Relaxed structures from a DFT study of interstitial S at the 1/2⟨110⟩ 60° dislocation in Ir (Fm-3m)

They can include metastable forms and reference structures, such as a clean host or a free molecule. Learned potentials proposed many of the starting structures, and made any amorphous part.

The defect in the dipole's cell (Ir630S), relaxed in PBEsol with the first 408 atoms held:
631
Lattice="41.2196 0 -0.6772 1.2199 26.5685 0.7014 0 0 8.1259" pbc="T T T"
Ir 24.336 1.26 -0.314
Ir 26.027 3.374 -0.24
Ir 27.737 5.492 -0.171
Ir 22.82 5.698 -0.175
Ir 34.148 7.5 -0.118
Ir 38.822 7.468 -0.115
Ir 29.502 7.641 -0.119
Ir 24.94 7.872 -0.109
Ir 20.484 8.04 -0.073
Ir 35.735 9.694 -0.085
Ir 40.367 9.702 -0.11
Ir 31.114 9.81 -0.072
Ir 26.536 10.019 -0.053
Ir 16.011 7.983 0.024
Ir 21.998 10.23 -0.01
Ir 28.119 12.183 -0.007
Ir 23.564 12.403 0.025
Ir 17.475 10.246 0.074
Ir 19.005 12.484 0.07
Ir 25.146 14.57 0.064
Ir 15.953 14.682 0.139
Ir 20.551 14.695 0.09
Ir 22.118 16.889 0.12
Ir 12.946 10.178 0.213
Ir 14.444 12.432 0.158
Ir 11.351 14.57 0.23
Ir 23.715 19.074 0.159
Ir 11.497 7.925 0.259
Ir 9.859 12.287 0.304
Ir 23.893 25.694 0.313
Ir 8.376 9.992 0.387
Ir 5.27 12.09 0.448
Ir 6.76 14.384 0.36
Ir 2.274 7.549 0.544
Ir 6.922 7.704 0.468
Ir 3.773 9.811 0.503
Ir 3.997 3.19 0.607
Ir 0.762 5.301 0.563
Ir 5.506 5.436 0.586
Ir 0.671 11.952 0.553
Ir 7.292 1.122 0.678
Ir 8.803 3.365 0.669
Ir 10.305 5.602 0.677
Ir 12.145 1.304 0.775
Ir 17.028 1.386 0.948
Ir 13.699 3.519 0.879
Ir 21.9 1.357 1.022
Ir 18.641 3.585 1.041
Ir 23.597 3.489 1.104
Ir 15.245 5.711 1.092
Ir 39.614 5.263 1.228
Ir 30.131 5.398 1.186
Ir 25.317 5.599 1.183
Ir 20.22 5.746 1.175
Ir 36.484 7.469 1.239
Ir 41.159 7.496 1.235
Ir 31.819 7.558 1.235
Ir 27.206 7.746 1.238
Ir 18.258 8.008 1.315
Ir 22.705 7.995 1.259
Ir 33.421 9.737 1.276
Ir 38.051 9.682 1.26
Ir 28.818 9.905 1.289
Ir 24.265 10.141 1.319
Ir 30.401 12.073 1.334
Ir 19.733 10.259 1.379
Ir 25.842 12.299 1.363
Ir 21.284 12.469 1.398
Ir 27.432 14.466 1.405
Ir 22.851 14.649 1.43
Ir 6.988 25.452 1.382
Ir 13.752 7.978 1.495
Ir 15.216 10.219 1.49
Ir 16.726 12.467 1.462
Ir 13.652 14.636 1.533
Ir 18.251 14.704 1.465
Ir 24.428 16.827 1.468
Ir 15.171 16.891 1.512
Ir 19.802 16.921 1.481
Ir 12.038 19.034 1.535
Ir 16.707 19.131 1.51
Ir 21.382 19.122 1.511
Ir 8.789 21.141 1.481
Ir 13.537 21.285 1.504
Ir 18.272 21.353 1.531
Ir 10.291 23.387 1.456
Ir 15.081 23.522 1.514
Ir 11.82 25.629 1.454
Ir 12.154 12.372 1.579
Ir 9.054 14.484 1.645
Ir 10.546 16.768 1.584
Ir 7.398 18.868 1.626
Ir 23.007 21.306 1.554
Ir 24.653 23.467 1.613
Ir 19.867 23.557 1.579
Ir 16.652 25.742 1.564
Ir 21.483 25.749 1.647
Ir 9.222 7.81 1.74
Ir 10.664 10.097 1.656
Ir 7.565 12.187 1.735
Ir 5.95 16.577 1.71
Ir 6.079 9.893 1.807
Ir 4.466 14.286 1.794
Ir 1.602 3.119 1.934
Ir 3.131 5.362 1.928
Ir 4.603 7.618 1.871
Ir 1.461 9.747 1.895
Ir 2.972 12.011 1.86
Ir 4.875 1.031 1.997
Ir 6.399 3.274 1.99
Ir 7.892 5.521 1.958
Ir 9.719 1.218 2.072
Ir 11.224 3.461 2.081
Ir 14.583 1.353 2.225
Ir 19.468 1.397 2.347
Ir 16.165 3.555 2.34
Ir 12.782 5.647 2.277
Ir 24.336 1.26 2.395
Ir 21.138 3.581 2.435
Ir 26.027 3.374 2.469
Ir 27.737 5.492 2.538
Ir 17.706 5.741 2.507
Ir 22.82 5.698 2.534
Ir 34.148 7.5 2.59
Ir 38.822 7.468 2.594
Ir 29.502 7.641 2.589
Ir 24.94 7.872 2.6
Ir 20.484 8.04 2.636
Ir 35.735 9.694 2.624
Ir 40.367 9.702 2.598
Ir 31.114 9.81 2.636
Ir 16.011 7.983 2.732
Ir 26.536 10.019 2.656
Ir 21.998 10.23 2.698
Ir 28.119 12.183 2.702
Ir 23.564 12.403 2.733
Ir 17.475 10.246 2.783
Ir 19.005 12.484 2.778
Ir 25.146 14.57 2.772
Ir 15.953 14.682 2.848
Ir 20.551 14.695 2.799
Ir 17.486 16.921 2.847
Ir 22.118 16.889 2.828
Ir 6.395 21.055 2.807
Ir 11.166 21.22 2.848
Ir 7.888 23.301 2.78
Ir 12.688 23.464 2.837
Ir 9.407 25.544 2.772
Ir 12.946 10.178 2.922
Ir 14.444 12.432 2.867
Ir 11.351 14.57 2.938
Ir 12.857 16.839 2.896
Ir 9.711 18.96 2.923
Ir 14.371 19.093 2.871
Ir 19.045 19.142 2.863
Ir 23.715 19.074 2.867
Ir 15.905 21.333 2.87
Ir 20.639 21.343 2.898
Ir 17.475 23.554 2.904
Ir 14.233 25.7 2.857
Ir 11.497 7.925 2.968
Ir 9.859 12.287 3.013
Ir 8.244 16.68 2.993
Ir 22.258 23.529 2.953
Ir 23.893 25.694 3.022
Ir 19.07 25.762 2.969
Ir 8.376 9.992 3.096
Ir 6.76 14.384 3.069
Ir 6.922 7.704 3.177
Ir 3.773 9.811 3.212
Ir 5.27 12.09 3.156
Ir 3.997 3.19 3.316
Ir 0.762 5.301 3.272
Ir 5.506 5.436 3.295
Ir 2.274 7.549 3.253
Ir 0.671 11.952 3.262
Ir 7.292 1.122 3.386
Ir 8.803 3.365 3.377
Ir 10.305 5.602 3.386
Ir 12.145 1.304 3.484
Ir 13.699 3.519 3.587
Ir 17.028 1.386 3.657
Ir 21.9 1.357 3.731
Ir 18.641 3.585 3.749
Ir 23.597 3.489 3.813
Ir 15.245 5.711 3.801
Ir 39.614 5.263 3.937
Ir 30.131 5.398 3.894
Ir 25.317 5.599 3.892
Ir 20.22 5.746 3.883
Ir 36.484 7.469 3.947
Ir 41.159 7.496 3.944
Ir 31.819 7.558 3.943
Ir 27.206 7.746 3.947
Ir 18.258 8.008 4.023
Ir 22.705 7.995 3.968
Ir 33.421 9.737 3.985
Ir 38.051 9.682 3.968
Ir 28.818 9.905 3.998
Ir 24.265 10.141 4.028
Ir 30.401 12.073 4.043
Ir 19.733 10.259 4.088
Ir 25.842 12.299 4.071
Ir 21.284 12.469 4.106
Ir 27.432 14.466 4.114
Ir 22.851 14.649 4.139
Ir 6.988 25.452 4.091
Ir 13.752 7.978 4.203
Ir 15.216 10.219 4.199
Ir 16.726 12.467 4.17
Ir 13.652 14.636 4.241
Ir 18.251 14.704 4.174
Ir 24.428 16.827 4.177
Ir 15.171 16.891 4.221
Ir 19.802 16.921 4.19
Ir 12.038 19.034 4.244
Ir 16.707 19.132 4.218
Ir 21.382 19.122 4.219
Ir 8.789 21.141 4.19
Ir 13.537 21.285 4.213
Ir 18.272 21.353 4.239
Ir 10.291 23.387 4.164
Ir 15.081 23.522 4.222
Ir 11.82 25.629 4.163
Ir 12.154 12.372 4.288
Ir 10.546 16.768 4.292
Ir 7.398 18.868 4.335
Ir 23.007 21.306 4.263
Ir 24.653 23.467 4.322
Ir 19.867 23.557 4.287
Ir 16.652 25.742 4.273
Ir 9.222 7.81 4.449
Ir 10.664 10.097 4.365
Ir 7.565 12.187 4.444
Ir 9.054 14.484 4.353
Ir 5.95 16.577 4.419
Ir 21.483 25.749 4.355
Ir 6.079 9.893 4.516
Ir 4.466 14.286 4.503
Ir 1.602 3.119 4.642
Ir 3.131 5.362 4.637
Ir 4.603 7.618 4.579
Ir 1.461 9.747 4.604
Ir 2.972 12.011 4.569
Ir 4.875 1.031 4.705
Ir 6.399 3.274 4.699
Ir 7.892 5.521 4.667
Ir 9.719 1.218 4.78
Ir 11.224 3.461 4.79
Ir 14.583 1.353 4.933
Ir 16.165 3.555 5.048
Ir 12.782 5.647 4.985
Ir 24.336 1.26 5.103
Ir 19.468 1.397 5.056
Ir 21.138 3.581 5.144
Ir 26.027 3.374 5.178
Ir 27.737 5.492 5.246
Ir 17.706 5.741 5.216
Ir 22.82 5.698 5.243
Ir 34.148 7.5 5.299
Ir 38.822 7.468 5.302
Ir 29.502 7.641 5.298
Ir 24.94 7.872 5.308
Ir 20.484 8.04 5.344
Ir 35.735 9.694 5.333
Ir 40.367 9.702 5.307
Ir 31.114 9.81 5.345
Ir 16.011 7.983 5.441
Ir 26.536 10.019 5.365
Ir 21.998 10.23 5.407
Ir 28.119 12.183 5.411
Ir 23.564 12.403 5.442
Ir 17.475 10.246 5.492
Ir 19.005 12.484 5.487
Ir 25.146 14.57 5.481
Ir 20.551 14.695 5.508
Ir 22.118 16.889 5.537
Ir 6.395 21.055 5.516
Ir 7.888 23.301 5.489
Ir 12.688 23.464 5.546
Ir 9.407 25.544 5.481
Ir 12.946 10.178 5.63
Ir 14.444 12.432 5.576
Ir 11.351 14.57 5.647
Ir 15.953 14.682 5.556
Ir 12.857 16.839 5.605
Ir 17.486 16.921 5.556
Ir 9.711 18.96 5.631
Ir 14.371 19.093 5.58
Ir 19.045 19.142 5.572
Ir 23.715 19.074 5.576
Ir 11.166 21.22 5.557
Ir 15.905 21.333 5.579
Ir 20.639 21.343 5.607
Ir 17.475 23.554 5.613
Ir 14.233 25.7 5.565
Ir 11.497 7.925 5.676
Ir 9.859 12.287 5.722
Ir 8.244 16.68 5.702
Ir 22.258 23.529 5.662
Ir 23.893 25.694 5.73
Ir 19.07 25.762 5.678
Ir 8.376 9.992 5.804
Ir 6.76 14.384 5.778
Ir 6.922 7.704 5.885
Ir 3.773 9.811 5.921
Ir 5.27 12.09 5.865
Ir 3.997 3.19 6.024
Ir 0.762 5.301 5.981
Ir 5.506 5.436 6.003
Ir 2.274 7.549 5.961
Ir 0.671 11.952 5.971
Ir 7.292 1.122 6.095
Ir 8.803 3.365 6.086
Ir 10.305 5.602 6.094
Ir 12.145 1.304 6.192
Ir 13.699 3.519 6.296
Ir 17.028 1.386 6.366
Ir 21.9 1.357 6.439
Ir 23.597 3.489 6.521
Ir 18.641 3.585 6.458
Ir 15.245 5.711 6.509
Ir 39.614 5.263 6.645
Ir 30.131 5.398 6.603
Ir 25.317 5.599 6.6
Ir 20.22 5.746 6.592
Ir 36.484 7.469 6.656
Ir 41.159 7.496 6.652
Ir 31.819 7.558 6.652
Ir 27.206 7.746 6.655
Ir 18.258 8.008 6.732
Ir 22.705 7.995 6.677
Ir 33.421 9.737 6.694
Ir 38.051 9.682 6.677
Ir 28.818 9.905 6.707
Ir 24.265 10.141 6.737
Ir 19.733 10.259 6.796
Ir 30.401 12.073 6.752
Ir 25.842 12.299 6.78
Ir 21.284 12.469 6.815
Ir 27.432 14.466 6.823
Ir 22.851 14.649 6.848
Ir 6.988 25.452 6.799
Ir 13.752 7.978 6.912
Ir 15.216 10.219 6.908
Ir 16.726 12.467 6.879
Ir 18.251 14.704 6.882
Ir 24.428 16.827 6.886
Ir 15.171 16.891 6.929
Ir 19.802 16.921 6.899
Ir 16.707 19.132 6.927
Ir 21.382 19.122 6.928
Ir 8.789 21.141 6.899
Ir 13.537 21.285 6.922
Ir 18.272 21.353 6.948
Ir 10.291 23.387 6.873
Ir 15.081 23.522 6.931
Ir 11.82 25.629 6.871
Ir 12.154 12.372 6.997
Ir 13.652 14.636 6.95
Ir 10.546 16.768 7.001
Ir 7.398 18.868 7.043
Ir 12.038 19.034 6.952
Ir 23.007 21.306 6.971
Ir 24.653 23.467 7.03
Ir 19.867 23.557 6.996
Ir 16.652 25.742 6.982
Ir 10.664 10.097 7.074
Ir 9.054 14.484 7.062
Ir 5.95 16.577 7.128
Ir 21.483 25.749 7.064
Ir 9.222 7.81 7.158
Ir 6.079 9.893 7.224
Ir 7.565 12.187 7.153
Ir 4.466 14.286 7.211
Ir 3.131 5.362 7.346
Ir 4.603 7.618 7.288
Ir 1.461 9.747 7.313
Ir 2.972 12.011 7.277
Ir 4.875 1.031 7.414
Ir 1.602 3.119 7.351
Ir 6.399 3.274 7.407
Ir 7.892 5.521 7.376
Ir 9.719 1.218 7.489
Ir 11.224 3.461 7.498
Ir 14.583 1.353 7.642
Ir 12.782 5.647 7.694
Ir 19.468 1.397 7.765
Ir 16.165 3.555 7.757
Ir 21.138 3.581 7.852
Ir 17.706 5.741 7.925
Ir 6.395 21.055 8.225
Ir 7.888 23.301 8.198
Ir 9.407 25.544 8.19
Ir 12.857 16.839 8.313
Ir 17.486 16.921 8.265
Ir 9.711 18.96 8.34
Ir 14.371 19.093 8.289
Ir 19.045 19.142 8.28
Ir 11.166 21.22 8.266
Ir 15.905 21.333 8.287
Ir 20.639 21.343 8.316
Ir 12.688 23.464 8.254
Ir 17.475 23.554 8.321
Ir 14.233 25.7 8.274
Ir 8.244 16.68 8.411
Ir 22.258 23.529 8.371
Ir 19.07 25.762 8.387
Ir 34.022 0.851 -0.25
Ir 29.18 1.052 -0.288
Ir 38.864 0.859 -0.167
Ir 35.644 3.044 -0.179
Ir 30.857 3.166 -0.221
Ir 32.512 5.317 -0.159
Ir 40.433 3.076 -0.122
Ir 37.246 5.25 -0.136
Ir 37.293 11.891 -0.065
Ir 38.826 14.12 -0.059
Ir 40.345 16.353 -0.09
Ir 41.826 18.588 -0.101
Ir 32.691 11.986 -0.032
Ir 34.266 14.155 0
Ir 29.706 14.347 0.036
Ir 35.831 16.34 0.018
Ir 31.286 16.516 0.076
Ir 26.727 16.736 0.107
Ir 37.329 18.605 0.102
Ir 32.881 18.683 0.129
Ir 34.628 20.72 0.131
Ir 28.33 18.9 0.156
Ir 30.034 21.05 0.202
Ir 25.347 21.24 0.21
Ir 40.418 20.864 0.331
Ir 37.029 23.062 0.289
Ir 31.833 23.176 0.272
Ir 27.031 23.387 0.269
Ir 28.715 25.51 0.339
Ir 3.668 16.475 0.437
Ir 33.578 25.273 0.356
Ir 2.176 14.204 0.509
Ir 41.875 23.088 0.527
Ir 38.552 25.225 0.488
Ir 2.476 0.96 0.609
Ir 36.435 0.825 1.145
Ir 31.607 0.935 1.081
Ir 26.76 1.159 1.054
Ir 28.447 3.27 1.124
Ir 38.036 3.043 1.201
Ir 33.257 3.083 1.152
Ir 34.88 5.268 1.206
Ir 41.108 14.151 1.247
Ir 34.99 11.921 1.307
Ir 39.591 11.908 1.263
Ir 36.546 14.112 1.329
Ir 38.085 16.331 1.325
Ir 2.17 25.3 1.289
Ir 31.984 14.248 1.374
Ir 33.551 16.393 1.412
Ir 39.591 18.547 1.351
Ir 3.995 20.987 1.351
Ir 5.497 23.214 1.394
Ir 29.012 16.63 1.45
Ir 35.115 18.513 1.469
Ir 30.614 18.786 1.502
Ir 26.03 18.996 1.513
Ir 38.139 20.761 1.618
Ir 32.314 20.922 1.56
Ir 27.714 21.154 1.566
Ir 29.425 23.29 1.631
S 36.074 21.583 1.662
Ir 34.172 23.069 1.654
Ir 31.131 25.402 1.705
Ir 26.298 25.612 1.683
Ir 2.843 18.652 1.834
Ir 39.491 23.061 1.817
Ir 36.015 25.191 1.769
Ir 0.07 0.905 1.921
Ir 1.392 16.398 1.873
Ir 40.975 25.267 1.89
Ir 29.182 1.051 2.419
Ir 34.019 0.851 2.464
Ir 38.865 0.858 2.548
Ir 35.645 3.043 2.529
Ir 30.856 3.168 2.489
Ir 32.512 5.318 2.549
Ir 1.57 20.937 2.516
Ir 40.432 3.076 2.586
Ir 37.245 5.25 2.572
Ir 37.292 11.892 2.642
Ir 38.826 14.12 2.65
Ir 40.344 16.353 2.626
Ir 41.817 18.603 2.622
Ir 32.69 11.984 2.676
Ir 34.266 14.151 2.709
Ir 29.705 14.345 2.743
Ir 35.832 16.324 2.736
Ir 3.084 23.137 2.679
Ir 4.58 25.368 2.699
Ir 31.283 16.511 2.79
Ir 26.726 16.737 2.816
Ir 37.339 18.573 2.784
Ir 32.87 18.67 2.856
Ir 28.329 18.9 2.865
Ir 30.035 21.052 2.932
Ir 25.349 21.239 2.915
Ir 34.558 20.709 3.001
Ir 31.832 23.176 2.999
Ir 27.031 23.387 2.978
Ir 28.715 25.511 3.049
Ir 3.667 16.475 3.145
Ir 5.108 18.755 3.071
Ir 40.402 20.887 3.077
Ir 33.582 25.265 3.094
Ir 2.176 14.204 3.218
Ir 37.014 23.056 3.169
Ir 41.87 23.096 3.247
Ir 38.546 25.226 3.181
Ir 2.476 0.96 3.318
Ir 31.604 0.94 3.788
Ir 26.76 1.159 3.762
Ir 28.446 3.271 3.832
Ir 36.438 0.827 3.855
Ir 38.036 3.044 3.91
Ir 33.254 3.087 3.86
Ir 34.881 5.267 3.915
Ir 34.989 11.921 4.016
Ir 39.591 11.909 3.972
Ir 36.55 14.101 4.038
Ir 41.108 14.149 3.957
Ir 38.086 16.337 4.041
Ir 2.169 25.301 3.999
Ir 31.985 14.244 4.081
Ir 33.556 16.394 4.121
Ir 39.568 18.599 4.083
Ir 3.989 20.988 4.06
Ir 5.497 23.213 4.101
Ir 29.011 16.63 4.158
Ir 35.124 18.513 4.17
Ir 30.611 18.788 4.216
Ir 26.029 18.995 4.222
Ir 37.953 20.839 4.343
Ir 32.333 20.937 4.322
Ir 27.685 21.153 4.275
Ir 29.426 23.29 4.341
Ir 34.323 23.011 4.397
Ir 31.137 25.401 4.416
Ir 26.3 25.612 4.391
Ir 2.845 18.652 4.542
Ir 39.425 23.048 4.518
Ir 36.035 25.186 4.473
Ir 0.066 0.902 4.629
Ir 1.392 16.398 4.58
Ir 40.962 25.257 4.604
Ir 29.181 1.051 5.128
Ir 34.029 0.846 5.17
Ir 35.645 3.044 5.238
Ir 30.856 3.17 5.196
Ir 1.557 20.94 5.227
Ir 38.865 0.859 5.255
Ir 40.43 3.074 5.295
Ir 32.512 5.318 5.258
Ir 37.245 5.251 5.281
Ir 40.344 16.36 5.33
Ir 41.821 18.596 5.324
Ir 37.293 11.892 5.351
Ir 32.691 11.984 5.385
Ir 38.824 14.124 5.36
Ir 34.266 14.153 5.418
Ir 35.832 16.317 5.444
Ir 3.091 23.134 5.389
Ir 4.581 25.367 5.408
Ir 29.71 14.356 5.454
Ir 31.287 16.514 5.496
Ir 26.725 16.735 5.524
Ir 37.319 18.592 5.505
Ir 32.875 18.667 5.55
Ir 28.33 18.902 5.574
Ir 35.429 20.832 5.613
Ir 30.003 21.045 5.636
Ir 25.342 21.239 5.625
Ir 31.841 23.17 5.7
Ir 27.024 23.388 5.686
Ir 5.111 18.753 5.778
Ir 40.377 20.883 5.767
Ir 36.926 22.985 5.793
Ir 33.571 25.277 5.785
Ir 28.711 25.51 5.756
Ir 2.176 14.204 5.925
Ir 3.668 16.475 5.853
Ir 41.866 23.094 5.948
Ir 38.513 25.214 5.896
Ir 2.475 0.96 6.026
Ir 31.603 0.94 6.498
Ir 26.76 1.159 6.471
Ir 28.446 3.271 6.541
Ir 36.439 0.828 6.562
Ir 38.036 3.046 6.62
Ir 33.254 3.087 6.57
Ir 34.88 5.267 6.623
Ir 34.989 11.92 6.726
Ir 39.591 11.907 6.68
Ir 36.55 14.102 6.75
Ir 41.108 14.148 6.662
Ir 38.085 16.342 6.745
Ir 2.168 25.299 6.706
Ir 31.984 14.245 6.792
Ir 33.556 16.401 6.828
Ir 39.569 18.592 6.786
Ir 4.007 20.986 6.771
Ir 5.502 23.215 6.81
Ir 29.012 16.631 6.867
Ir 35.11 18.537 6.869
Ir 30.616 18.788 6.917
Ir 26.028 18.995 6.931
Ir 37.921 20.835 7.006
Ir 32.353 20.932 6.952
Ir 27.68 21.153 6.985
Ir 34.326 23.042 7.047
Ir 29.424 23.29 7.047
Ir 31.135 25.402 7.121
Ir 26.299 25.612 7.101
Ir 2.848 18.651 7.247
Ir 39.446 23.035 7.223
Ir 36.032 25.186 7.185
Ir 0.067 0.902 7.337
Ir 1.393 16.396 7.288
Ir 40.967 25.255 7.306
Ir 1.579 20.935 7.924
Ir 3.093 23.136 8.096
Ir 4.582 25.368 8.116
Ir 5.109 18.755 8.488

The defect in the perfect supercell (Ir243S), relaxed in PBEsol with the first 33 atoms held:
244
Lattice="21.1117 0 1.3543 11.7287 19.9043 1.3543 0 0 8.1259" pbc="T T T"
Ir 5.473 4.423 1.354
Ir 11.729 6.635 1.354
Ir 6.255 2.212 2.709
Ir 3.128 4.423 2.709
Ir 7.819 4.423 2.709
Ir 23.457 6.635 2.709
Ir 15.638 8.846 2.709
Ir 20.33 8.846 2.709
Ir 17.202 11.058 2.709
Ir 5.473 4.423 4.063
Ir 11.729 6.635 4.063
Ir 21.112 6.635 4.063
Ir 17.984 8.846 4.063
Ir 6.255 2.212 5.417
Ir 3.128 4.423 5.417
Ir 7.819 4.423 5.417
Ir 23.457 6.635 5.417
Ir 15.638 8.846 5.417
Ir 20.33 8.846 5.417
Ir 17.202 11.058 5.417
Ir 5.473 4.423 6.772
Ir 11.729 6.635 6.772
Ir 21.112 6.635 6.772
Ir 17.984 8.846 6.772
Ir 6.255 2.212 8.126
Ir 3.128 4.423 8.126
Ir 7.819 4.423 8.126
Ir 23.457 6.635 8.126
Ir 15.638 8.846 8.126
Ir 20.33 8.846 8.126
Ir 17.202 11.058 8.126
Ir 21.112 6.635 9.48
Ir 17.984 8.846 9.48
Ir 2.354 0.004 1.354
Ir 7.035 0.002 1.355
Ir 11.715 0.01 1.355
Ir 16.419 0.054 1.355
Ir 3.913 2.214 1.354
Ir 8.598 2.214 1.355
Ir 13.284 2.231 1.355
Ir 17.992 2.237 1.354
Ir 10.162 4.424 1.354
Ir 14.854 4.435 1.354
Ir 7.037 6.629 1.354
Ir 16.42 6.64 1.354
Ir 8.604 8.834 1.354
Ir 13.295 8.846 1.354
Ir 10.174 11.038 1.354
Ir 14.86 11.056 1.354
Ir 11.742 13.259 1.354
Ir 13.312 15.48 1.353
Ir 0.018 0.014 2.712
Ir 4.695 0.002 2.708
Ir 9.377 0.005 2.709
Ir 14.059 0.05 2.734
Ir 18.803 0.053 2.704
Ir 1.571 2.218 2.709
Ir 10.941 2.217 2.709
Ir 15.634 2.239 2.712
Ir 20.342 2.229 2.712
Ir 12.507 4.431 2.709
Ir 17.202 4.434 2.708
Ir 21.899 4.431 2.708
Ir 4.691 6.63 2.708
Ir 9.385 6.628 2.707
Ir 14.073 6.641 2.707
Ir 18.766 6.638 2.709
Ir 6.255 8.835 2.709
Ir 10.95 8.838 2.709
Ir 25.017 8.836 2.709
Ir 7.823 11.03 2.712
Ir 26.577 11.032 2.709
Ir 12.516 11.053 2.708
Ir 21.886 11.05 2.709
Ir 9.398 13.222 2.73
Ir 28.15 13.215 2.708
Ir 14.082 13.265 2.708
Ir 18.763 13.267 2.709
Ir 23.438 13.254 2.708
Ir 29.917 15.335 2.706
Ir 10.997 15.482 2.731
Ir 15.646 15.48 2.709
Ir 20.32 15.48 2.708
Ir 24.973 15.465 2.709
S 28.149 16.587 2.708
Ir 12.536 17.697 2.712
Ir 17.205 17.693 2.707
Ir 21.873 17.694 2.71
Ir 31.324 17.708 2.708
Ir 26.381 17.839 2.711
Ir 2.357 0.003 4.062
Ir 7.035 0.002 4.063
Ir 11.715 0.01 4.069
Ir 16.404 0.055 4.076
Ir 3.913 2.213 4.063
Ir 8.598 2.214 4.063
Ir 13.282 2.233 4.066
Ir 17.99 2.235 4.066
Ir 10.163 4.423 4.063
Ir 14.851 4.441 4.062
Ir 19.552 4.433 4.063
Ir 7.037 6.628 4.063
Ir 16.42 6.641 4.063
Ir 8.606 8.828 4.062
Ir 13.295 8.846 4.063
Ir 22.67 8.838 4.063
Ir 10.175 11.038 4.064
Ir 24.227 11.04 4.066
Ir 14.859 11.056 4.062
Ir 19.544 11.056 4.063
Ir 25.767 13.215 4.059
Ir 11.743 13.259 4.067
Ir 16.422 13.268 4.062
Ir 21.103 13.265 4.063
Ir 13.314 15.477 4.065
Ir 17.984 15.48 4.061
Ir 22.65 15.476 4.067
Ir 14.873 17.693 4.062
Ir 19.541 17.694 4.064
Ir 24.189 17.692 4.088
Ir 27.258 15.329 4.213
Ir 29.035 17.847 4.213
Ir 0.018 0.013 5.415
Ir 4.696 0.002 5.417
Ir 9.373 0.003 5.418
Ir 14.062 0.023 5.419
Ir 18.779 0.02 5.417
Ir 1.571 2.218 5.418
Ir 10.941 2.22 5.418
Ir 15.637 2.24 5.418
Ir 20.337 2.222 5.418
Ir 12.505 4.439 5.417
Ir 17.201 4.437 5.417
Ir 21.896 4.426 5.417
Ir 4.691 6.63 5.417
Ir 9.384 6.628 5.417
Ir 14.073 6.641 5.417
Ir 18.766 6.639 5.417
Ir 6.257 8.833 5.417
Ir 10.953 8.831 5.417
Ir 25.018 8.837 5.417
Ir 7.82 11.03 5.416
Ir 12.516 11.049 5.417
Ir 26.579 11.034 5.42
Ir 21.886 11.051 5.417
Ir 9.395 13.246 5.415
Ir 28.161 13.214 5.429
Ir 14.085 13.266 5.417
Ir 18.761 13.268 5.417
Ir 23.439 13.256 5.419
Ir 10.971 15.477 5.416
Ir 15.653 15.48 5.417
Ir 20.315 15.48 5.418
Ir 24.966 15.477 5.431
Ir 29.733 15.466 5.43
Ir 12.535 17.7 5.417
Ir 17.203 17.694 5.416
Ir 21.872 17.697 5.42
Ir 26.564 17.708 5.433
Ir 31.33 17.698 5.428
Ir 2.355 0.004 6.772
Ir 7.035 0.002 6.772
Ir 11.714 0.01 6.767
Ir 16.407 0.056 6.76
Ir 3.913 2.213 6.772
Ir 8.598 2.213 6.772
Ir 13.282 2.232 6.77
Ir 17.99 2.235 6.769
Ir 10.162 4.424 6.772
Ir 14.851 4.441 6.773
Ir 19.552 4.432 6.772
Ir 7.037 6.628 6.772
Ir 16.42 6.641 6.772
Ir 8.607 8.828 6.772
Ir 13.295 8.846 6.771
Ir 22.673 8.843 6.772
Ir 10.175 11.036 6.769
Ir 24.232 11.047 6.771
Ir 14.859 11.056 6.771
Ir 19.544 11.056 6.771
Ir 25.789 13.249 6.771
Ir 11.743 13.26 6.766
Ir 16.422 13.267 6.772
Ir 21.1 13.266 6.772
Ir 13.313 15.477 6.769
Ir 17.983 15.48 6.773
Ir 22.651 15.473 6.772
Ir 27.366 15.48 6.771
Ir 14.871 17.694 6.771
Ir 19.533 17.694 6.772
Ir 24.215 17.697 6.773
Ir 28.931 17.694 6.772
Ir 0.019 0.016 8.126
Ir 4.694 0.003 8.126
Ir 9.376 0.004 8.127
Ir 14.059 0.048 8.104
Ir 18.802 0.054 8.13
Ir 1.572 2.219 8.126
Ir 10.942 2.216 8.127
Ir 15.635 2.239 8.123
Ir 20.343 2.23 8.123
Ir 12.507 4.431 8.125
Ir 17.202 4.434 8.126
Ir 21.899 4.432 8.126
Ir 4.691 6.631 8.126
Ir 9.385 6.628 8.128
Ir 14.073 6.641 8.127
Ir 18.766 6.639 8.126
Ir 6.256 8.835 8.126
Ir 10.95 8.839 8.125
Ir 25.017 8.836 8.126
Ir 7.824 11.03 8.122
Ir 26.579 11.035 8.123
Ir 12.516 11.053 8.125
Ir 21.886 11.051 8.126
Ir 9.399 13.219 8.101
Ir 28.165 13.214 8.113
Ir 14.08 13.265 8.125
Ir 18.762 13.267 8.126
Ir 23.439 13.256 8.123
Ir 10.997 15.482 8.101
Ir 15.645 15.48 8.125
Ir 20.313 15.481 8.126
Ir 24.967 15.476 8.116
Ir 29.734 15.465 8.11
Ir 12.536 17.697 8.122
Ir 17.202 17.694 8.128
Ir 21.872 17.697 8.124
Ir 26.564 17.708 8.113
Ir 31.332 17.696 8.112
Ir 27.262 15.326 9.329
Ir 29.04 17.846 9.33
Ir 19.552 4.434 9.48
Ir 22.67 8.838 9.48
Ir 24.227 11.041 9.477
Ir 19.544 11.056 9.48
Ir 25.765 13.216 9.485
Ir 16.422 13.268 9.48
Ir 21.103 13.266 9.481
Ir 17.981 15.48 9.481
Ir 22.65 15.476 9.477
Ir 14.866 17.694 9.48
Ir 19.54 17.694 9.48
Ir 24.189 17.692 9.458
